Relaxed structures: amorphous B40Mo37W23

A learned potential made each cell by melting and quenching, and DFT then relaxed it at 0 K.

A cell of the glass, with its volume free (B40Mo37W23), relaxed in r2SCAN:
100
Lattice="10.6335 0 0 0 10.6335 0 0 0 10.6335" pbc="T T T"
Mo 3.768 3.415 0.23
Mo 5.571 8.775 0.207
W 5.347 6.008 0.551
W 10.409 8.394 0.843
W 7.869 7.479 0.871
B 3.005 5.918 0.951
B 10.523 2.712 1.276
B 7.28 1.434 1.359
B 2.727 1.743 1.383
Mo 1.673 10.256 1.464
Mo 4.96 1.033 1.725
Mo 1.701 4.041 1.706
W 9.752 0.628 1.802
W 5.862 3.6 1.785
B 7.346 5.482 1.78
W 8.46 3.286 1.92
W 9.879 5.568 1.905
B 3.889 7.127 1.951
B 1.12 1.702 2.095
B 8.898 9.129 2.205
Mo 4 9.306 2.347
Mo 6.9 9.941 2.285
W 1.632 7.298 2.402
B 3.741 2.889 2.547
Mo 5.958 7.249 2.883
B 10.631 9.222 2.924
Mo 3.859 5.158 3.031
Mo 9.108 7.376 3.512
B 8.976 1.602 3.637
B 2.153 9.445 3.585
W 3.214 1.003 3.743
W 0.121 3.094 3.666
B 2.585 3.399 3.813
W 6.702 1.828 3.948
Mo 6.96 4.918 3.86
B 8.531 3.244 4.144
Mo 0.608 0.472 4.169
Mo 8.643 10.021 4.334
Mo 1.231 5.565 4.397
Mo 3.488 7.622 4.428
Mo 5.607 9.761 4.382
W 4.721 3.401 4.941
B 5.081 5.892 4.869
Mo 0.64 8.35 4.912
Mo 9.248 5.009 5.41
Mo 6.885 7.372 5.376
B 7.462 3.439 5.457
B 3.312 5.478 5.466
B 6.978 0.47 5.703
W 2.11 2.367 5.848
B 0.425 3.801 5.788
Mo 8.976 1.712 5.869
B 7.308 9.416 6.022
B 10.248 10.218 5.985
B 2.095 6.975 6.082
B 4.241 9.056 6.076
W 4.498 0.688 6.15
B 0.324 6.652 6.303
B 0.542 0.969 6.449
Mo 2.154 9.925 6.458
Mo 6.463 5.016 6.582
W 9.228 8.253 6.581
B 5.887 8.804 6.798
B 4.035 4.544 6.93
B 8.078 6.369 6.877
W 6.374 2.314 7.016
W 4.327 6.881 7.01
Mo 1.708 5.054 7.223
Mo 0.17 2.891 7.837
B 1.56 0.972 7.947
B 8.518 2.206 7.938
B 0.668 7.527 7.895
Mo 7.149 10.499 7.902
Mo 9.712 5.807 8.102
Mo 9.882 0.277 8.179
Mo 3.418 2.669 8.178
B 2.488 7.649 8.263
Mo 4.389 9.247 8.343
B 5.028 0.891 8.383
Mo 6.964 7.288 8.625
B 7.379 3.349 8.678
B 8.991 3.779 8.66
Mo 5.535 4.624 8.815
Mo 9.532 8.451 9.112
W 1.451 9.501 9.136
W 3.262 5.523 9.266
B 4.83 7.175 9.305
B 1.821 3.783 9.401
B 5.782 10.573 9.673
Mo 6.122 2.125 10.011
Mo 1.074 6.479 10.144
W 3.615 0.487 10.199
W 1.21 1.733 10.191
W 8.961 1.975 10.188
Mo 10.404 4.243 10.305
Mo 7.791 4.852 10.287
B 9.434 6.43 10.302
B 10.375 10.476 10.369
W 3.086 8.061 10.625
Mo 7.985 10.12 10.563

A cell of the glass, with its volume free (B40Mo37W23), relaxed in r2SCAN:
100
Lattice="10.6445 0 0 0 10.6445 0 0 0 10.6445" pbc="T T T"
W 1.104 5.179 0.091
B 6.725 9.598 0.584
Mo 10.575 10.455 0.597
W 6.789 1.304 0.696
Mo 2.448 9.064 0.749
B 8.289 10.178 1.007
Mo 0.078 7.619 1.218
B 2.326 6.663 1.296
B 5.752 8.397 1.272
Mo 3.316 4.104 1.353
B 7.283 5.622 1.444
Mo 1.98 1.215 1.457
B 8.928 1.281 1.459
B 10.326 4.284 1.529
Mo 5.093 6.195 1.465
W 4.677 10.533 1.541
B 1.228 3.38 1.588
W 8.195 3.492 1.567
Mo 7.961 7.723 1.869
B 3.824 1.833 2.366
B 1.095 9.845 2.486
W 5.563 3.167 2.6
B 3.212 6.096 2.727
W 10.328 2.462 2.939
Mo 1.215 5.188 2.97
Mo 6.721 9.831 2.958
Mo 9.42 10.177 3.007
W 9.23 5.509 3.117
Mo 4.448 8.037 3.06
B 9.954 7.779 3.316
Mo 1.82 7.813 3.408
B 0.889 0.641 3.581
W 7.572 1.651 3.558
B 7.463 4.046 3.72
W 6.456 6.009 3.8
W 3.004 10.219 3.763
Mo 2.253 2.493 3.873
Mo 4.182 4.735 4.105
Mo 4.64 1.489 4.616
B 8.845 3.453 4.587
Mo 8.282 8.034 4.727
W 0.284 9.468 4.89
B 7.963 10.256 4.886
B 4.846 6.872 5.132
B 3.602 8.233 5.154
B 1.619 0.609 5.269
Mo 0.312 4.08 5.306
Mo 0.044 6.842 5.35
Mo 5.7 9.139 5.315
Mo 9.392 1.386 5.382
B 2.629 3.973 5.515
W 2.656 6.219 5.557
Mo 6.68 3.255 5.717
W 8.33 5.464 5.711
B 6.443 6.928 5.808
Mo 6.664 0.763 6.363
B 9.004 3.431 6.466
Mo 2.289 2.142 6.718
B 4.792 2.201 6.782
W 2.499 9.251 6.765
B 10.557 2.559 6.885
B 1.864 4.479 6.998
B 0.228 8.443 6.957
W 8.676 9.564 7.005
W 0.343 0.266 7.191
Mo 4.178 4.37 7.354
Mo 4.775 7.444 7.361
B 6.914 6.548 7.464
B 6.146 9.328 7.541
W 9.216 7.022 7.839
Mo 4.463 0.115 7.864
W 1.54 6.481 7.963
Mo 8.819 1.826 8.159
Mo 10.35 4.389 8.232
Mo 7.59 4.542 8.157
B 3.893 2.255 8.303
B 7.252 8.191 8.278
B 0.538 2.305 8.447
B 5.602 5.582 8.439
W 6.176 2.333 8.609
B 2.951 7.937 9.032
Mo 2.318 3.633 9.125
W 0.691 8.943 9.096
B 2.93 9.613 9.096
Mo 7.169 10.46 9.142
B 9.574 10.506 9.054
Mo 1.973 0.894 9.394
B 10.597 6.842 9.666
Mo 3.797 6.022 9.806
Mo 5 8.826 9.81
B 8.18 3.264 9.89
Mo 6.741 6.742 9.915
W 8.838 8.516 10.061
B 1.774 7.208 10.211
B 3.807 10.611 10.202
B 8.866 0.904 10.29
Mo 10.387 2.633 10.54
W 4.273 2.114 10.55
W 6.141 4.18 10.605
Mo 8.998 5.471 10.561

A cell of the glass, with its volume free (B40Mo37W23), relaxed in r2SCAN:
100
Lattice="10.6159 0 0 0 10.6159 0 0 0 10.6159" pbc="T T T"
W 4.458 0.052 0.001
W 4.597 4.861 0.285
W 8.205 1.807 0.49
B 0.534 10.205 0.603
Mo 2.235 1.223 0.916
W 9.985 5.231 0.918
B 2.889 3.486 1.016
W 2.001 5.793 1.05
Mo 7.305 4.37 1.102
B 4.699 8.801 1.426
Mo 6.371 7.121 1.62
Mo 6.639 10.193 1.58
W 5.105 2.277 1.728
Mo 2.126 8.853 1.65
B 8.901 0.226 1.946
Mo 0.817 3.206 1.941
W 9.361 8.442 1.914
B 0.531 7.154 2.022
B 9.195 3.397 2.146
B 8.413 6.31 2.08
B 9.744 1.775 2.199
B 5.576 4.866 2.491
Mo 3.999 6.844 2.503
Mo 3.814 10.542 2.73
W 0.464 0.153 2.782
B 7.433 8.582 2.83
Mo 3.429 4.188 2.939
W 7.673 1.922 3.086
B 1.884 7.065 3.065
B 5.885 0.664 3.497
B 3.97 2.072 3.6
Mo 7.909 4.688 3.603
Mo 10.503 5.542 3.579
B 1.434 3.937 3.952
W 5.732 8.922 4.014
W 8.535 10.058 4.021
W 1.917 1.704 4.293
Mo 0.393 8.265 4.315
Mo 9.979 2.689 4.402
W 5.761 3.107 4.417
W 8.117 7.226 4.406
B 1.848 10.101 4.476
W 5.292 5.868 4.603
Mo 3.226 8.413 4.67
Mo 2.324 6.005 4.989
W 4.386 0.565 5.24
B 7.949 3.044 5.36
W 3.35 3.525 5.508
B 0.745 4.31 5.458
B 6.981 4.667 5.641
W 10.499 0.152 5.694
Mo 6.986 0.921 5.674
B 6.322 7.463 5.783
B 9.193 8.807 5.807
B 7.322 9.055 5.758
B 9.862 7.084 6.007
B 4.449 7.198 6.13
B 5.295 4.409 6.343
Mo 9.224 4.766 6.382
B 5.119 2.356 6.47
B 0.956 7.036 6.468
B 3.901 5.519 6.601
Mo 2.469 10.27 6.721
B 3.518 1.753 6.909
Mo 5.343 9.09 6.901
Mo 1.254 2.416 6.97
W 9.264 2 7.148
Mo 7.981 7.442 7.263
W 1.694 5.028 7.406
W 6.874 3.416 7.47
Mo 0.072 8.735 7.507
Mo 2.853 7.635 7.585
Mo 8.171 10.15 7.691
B 0.495 0.38 7.933
Mo 5.592 6.243 7.958
Mo 5.395 0.776 8.066
Mo 4.062 3.61 8.219
B 10.559 3.669 8.203
B 7.796 5.457 8.183
Mo 10.179 6.097 8.459
B 7.74 1.545 8.746
B 3.942 9.494 8.694
Mo 2.732 1.293 8.872
B 9.074 8.266 8.957
B 3.222 5.584 9.124
Mo 8.765 3.839 9.39
B 1.675 6.237 9.417
B 6.645 4.903 9.518
W 1.753 9.693 9.491
Mo 6.22 8.763 9.564
B 6.908 0.346 9.805
W 0.016 1.6 9.758
Mo 1.598 3.76 9.822
Mo 6.036 2.604 9.882
B 5.899 6.533 10.128
Mo 8.16 6.731 10.241
Mo 3.81 7.577 10.217
Mo 9.024 9.987 10.335
B 3.779 2.629 10.403
Mo 0.345 7.767 10.392

A cell of the glass, with its volume free (B40Mo37W23), relaxed in r2SCAN:
100
Lattice="10.6396 0 0 0 10.6396 0 0 0 10.6396" pbc="T T T"
B 3.334 10.503 0.042
B 2.272 6.506 0.142
B 2.688 8.239 0.315
W 6.532 8.394 0.275
Mo 10.174 1.502 0.473
W 8.528 6.234 0.904
W 1.382 9.995 0.89
W 0.583 5.323 1.013
Mo 7.494 1.813 1.134
B 7.386 4.072 1.141
Mo 5.818 5.752 1.077
W 8.964 9.397 1.062
Mo 4.929 3.088 1.377
Mo 4.421 9.165 1.634
Mo 1.876 3.075 1.697
B 5.557 0.774 1.886
W 3.344 1.038 2.076
W 3.293 5.251 2.06
W 9.349 3.651 2.323
B 10.5 10.421 2.31
B 9.03 0.737 2.426
W 2.288 7.593 2.422
W 10.289 7.787 2.636
B 7.514 5.066 2.656
B 4.666 6.87 2.839
W 6.971 7.357 2.918
Mo 7.057 10.22 2.875
Mo 0.418 1.726 3.122
B 9.026 5.967 3.083
B 4.888 10.592 3.404
B 3.627 3.474 3.486
W 0.591 5.338 3.634
Mo 1.788 10.05 3.647
Mo 5.641 2.025 3.733
Mo 5.53 4.824 3.85
B 2.541 2.189 4.025
Mo 4.723 8.566 4.257
Mo 9.535 9.996 4.263
Mo 8.449 1.902 4.408
B 10.293 3.38 4.488
B 7.396 8.777 4.538
Mo 3.274 5.936 4.676
B 0.517 8.36 4.691
W 8.361 4.657 4.841
B 2.347 8.096 4.806
Mo 9.134 7.169 5.035
B 6.765 3.283 5.107
Mo 3.774 0.533 5.302
Mo 1.034 1.707 5.618
Mo 6.68 10.623 5.644
B 5.766 2.172 5.899
W 3.639 3.227 5.872
Mo 6.333 7.21 5.9
B 8.314 9.131 5.963
W 1.06 4.346 6.054
B 10.092 8.824 6.138
B 9.737 3.031 6.165
W 1.428 9.711 6.34
Mo 0.996 6.914 6.378
B 7.837 6.045 6.648
Mo 3.69 8.106 6.655
B 4.869 10.051 6.74
Mo 9.488 0.385 6.918
Mo 6.095 4.551 6.867
Mo 7.812 2.519 7.233
B 2.609 1.878 7.426
B 7.637 9.868 7.392
Mo 9.492 5.091 7.461
W 3.3 5.553 7.46
B 1.315 0.806 7.769
Mo 5.232 1.532 7.846
B 5.178 6.756 7.846
W 8.736 7.957 7.765
B 0.167 8.618 7.786
B 2.414 3.553 7.951
Mo 0.142 2.613 8.271
B 4.418 3.67 8.259
Mo 5.841 8.926 8.277
W 3.296 10.401 8.297
B 0.002 7.003 8.39
B 5.079 5.253 8.801
W 2.113 8.006 8.756
W 1.054 5.209 8.971
Mo 7.094 6.263 9.025
B 9.006 1.6 9.088
Mo 0.059 10.339 9.188
B 7.244 1.75 9.382
B 9.438 6.254 9.456
Mo 7.989 10.334 9.459
B 4.357 2.551 9.744
Mo 6.286 3.615 9.728
W 2.28 1.691 9.935
Mo 9.001 3.941 9.998
Mo 4.344 6.997 9.992
B 8.571 7.896 10.021
B 4.302 9.204 9.955
Mo 3.334 4.449 10.137
Mo 5.392 0.627 10.343
B 0.672 3.39 10.379
W 0.253 7.697 10.578

A cell of the glass, with its volume free (B40Mo37W23), relaxed in r2SCAN:
100
Lattice="10.6733 0 0 0 10.6733 0 0 0 10.6733" pbc="T T T"
W 0.696 1.909 0.075
W 9.889 4.176 0.194
B 6.924 6.23 0.245
Mo 9.252 6.866 0.2
W 7.313 9.123 0.239
W 5.728 2.458 0.459
W 1.961 4.561 0.603
B 3.696 5.856 0.73
Mo 5.027 7.505 0.685
W 4.445 10.397 0.731
Mo 10.078 9.685 0.814
Mo 1.887 10.286 0.76
B 4.118 4.042 0.861
B 7.884 3.296 1.092
B 7.878 5.029 1.143
Mo 1.887 7.294 1.08
B 6.535 0.447 1.189
B 0.254 5.752 1.481
Mo 2.914 2.044 1.751
B 8.159 10.642 1.754
B 0.537 3.223 1.994
Mo 9.53 1.728 2.106
B 4.76 3.329 2.32
Mo 7.554 6.883 2.338
B 3.207 4.053 2.431
B 1.278 8.983 2.371
B 8.636 9.068 2.395
Mo 6.401 9.401 2.718
B 5.54 7.27 2.763
Mo 10.232 7.428 2.792
Mo 9.405 4.552 2.875
Mo 5.281 1.2 2.992
W 6.761 3.826 3.15
Mo 3.907 8.755 3.064
Mo 3.956 5.913 3.241
Mo 1.383 4.822 3.454
Mo 2.549 0.114 3.589
B 6.242 5.845 3.705
W 10.65 10.087 3.754
B 8.282 8.475 3.954
W 8.14 0.318 4.053
B 8.509 2.695 4.097
W 1.857 7.757 4.14
W 0.079 2.262 4.255
Mo 3.695 3.058 4.367
B 0.123 6.326 4.61
W 8.534 6.376 4.883
W 5.909 7.66 4.909
B 3.848 7.109 5.094
Mo 5.505 10.295 5.131
W 6.525 2.281 5.335
B 1.682 3.46 5.391
B 1.386 9.572 5.449
B 8.836 1.87 5.633
Mo 5.42 4.928 5.562
Mo 2.353 5.845 5.935
Mo 2.493 1.074 6.039
B 7.582 0.364 6.231
Mo 10.663 4.861 6.217
Mo 8.101 8.605 6.205
B 4.483 2.191 6.27
W 3.485 8.926 6.333
Mo 9.986 10.607 6.279
Mo 8.063 4.208 6.388
W 0.22 7.822 6.406
B 7.151 6.423 6.696
Mo 0.103 2.428 6.956
B 5.916 8.738 7.021
Mo 3.028 3.783 7.191
B 1.412 9.664 7.206
W 4.74 6.659 7.339
Mo 5.348 0.426 7.504
B 1.042 0.609 7.607
B 3.701 1.784 7.8
Mo 8.185 1.948 7.785
B 6.464 5.244 7.772
B 9.567 8.901 7.873
W 5.567 3.182 8
B 0.96 6.291 7.958
B 9.456 3.972 8.222
Mo 9.363 6.239 8.187
B 1.902 1.975 8.257
W 7.63 10.083 8.377
W 1.029 4.13 8.823
Mo 2.747 10.531 8.786
W 6.977 7.223 8.899
Mo 10.19 0.172 9.046
W 4.881 8.953 9.034
B 6.542 1.589 9.14
B 9.891 2.536 9.164
Mo 2.891 6.631 9.19
W 0.687 8.298 9.196
B 9.103 8.701 9.545
Mo 7.567 4.358 9.638
Mo 5.03 5.17 9.739
Mo 3.318 2.436 9.901
B 0.577 6.113 9.886
B 6.097 0.187 10.007
B 2.961 8.689 10.244
Mo 8.28 1.345 10.575

A cell of the glass, with its volume free (B40Mo37W23), relaxed in r2SCAN:
100
Lattice="10.6683 0 0 0 10.6683 0 0 0 10.6683" pbc="T T T"
B 5.1 4.657 0.207
B 1.373 6.486 0.159
W 2.822 4.694 0.253
Mo 4.738 8.324 0.254
Mo 4.912 2.554 0.356
Mo 9.029 4.891 0.506
Mo 0.87 2.691 0.783
W 3.067 0.358 0.939
B 6.816 1.14 0.894
W 6.389 6.215 0.896
W 8.306 9.927 1.125
W 0.27 10.621 1.249
Mo 10.592 7.865 1.332
W 8.933 2.046 1.448
B 3.02 2.599 1.533
B 6.872 8.294 1.616
Mo 6.774 3.573 1.694
Mo 0.485 5.273 1.964
Mo 2.734 7.205 2.12
B 3.825 9.15 2.217
Mo 4.53 4.868 2.399
Mo 5.814 10.161 2.371
B 2.262 3.895 2.475
Mo 8.596 6.97 2.725
B 10.522 2.89 2.898
B 9.915 9.255 3.048
B 3.614 0.024 3.121
Mo 4.691 2.026 3.115
B 6.842 5.432 3.077
W 1.675 9.478 3.116
Mo 5.656 7.371 3.241
Mo 1.802 1.718 3.272
B 7.286 2.27 3.388
Mo 8.776 4.147 3.44
B 2.293 5.468 3.374
Mo 8.928 0.755 3.664
B 3.681 6.304 3.994
Mo 0.476 7.292 4.079
W 0.771 4.326 4.514
W 4.064 8.873 4.55
Mo 8.116 8.953 4.453
W 3.497 3.839 4.578
Mo 6.222 3.899 4.636
B 6.069 9.386 4.558
B 9.63 5.894 4.738
Mo 6.295 0.855 4.833
B 7.989 2.429 5.085
B 2.351 5.929 5.191
W 7.366 6.347 5.187
W 0.003 10.056 5.215
W 2.867 0.398 5.272
Mo 10.356 2.21 5.325
B 2.004 2.543 5.631
B 5.966 8.045 5.823
W 4.513 6.242 6.021
Mo 8.873 4.283 6.194
W 2.07 8.232 6.165
B 4.867 4.051 6.418
Mo 9.701 7.619 6.508
B 8.788 9.655 6.536
B 7.519 8.242 6.741
B 1.596 10.22 6.731
B 6.366 4.993 6.826
Mo 0.747 5.79 6.802
Mo 4.13 2.003 6.854
Mo 8.791 1.11 7.018
B 4.265 8.407 6.992
Mo 5.893 10.045 7.012
W 6.715 2.713 7.086
W 2.584 4.159 7.26
Mo 1.147 1.49 7.369
B 9.403 5.713 7.737
B 1.196 7.71 8.048
B 8.259 7.134 8.13
W 0.036 9.617 8.053
W 6.037 7.182 8.177
B 6.969 0.833 8.441
Mo 3.005 10.13 8.394
Mo 3.241 6.972 8.466
Mo 4.928 4.427 8.657
B 4.797 8.923 8.684
Mo 8.084 9.446 8.69
B 5.361 2.083 8.785
Mo 10.029 3.776 8.822
W 7.638 5.098 8.776
W 3.074 2.077 9.322
B 1.505 3.787 9.34
Mo 10.307 6.868 9.318
B 0.842 2.187 9.361
Mo 9.811 0.885 9.691
W 7.382 2.656 9.785
W 5.462 0.131 9.935
B 1.42 0.546 9.924
B 7.657 0.53 10.085
B 4.562 6.139 10.197
Mo 1.69 8.732 10.226
B 9.924 9.194 10.246
B 0.579 4.979 10.307
Mo 8.151 7.543 10.484
B 3.052 6.946 10.665
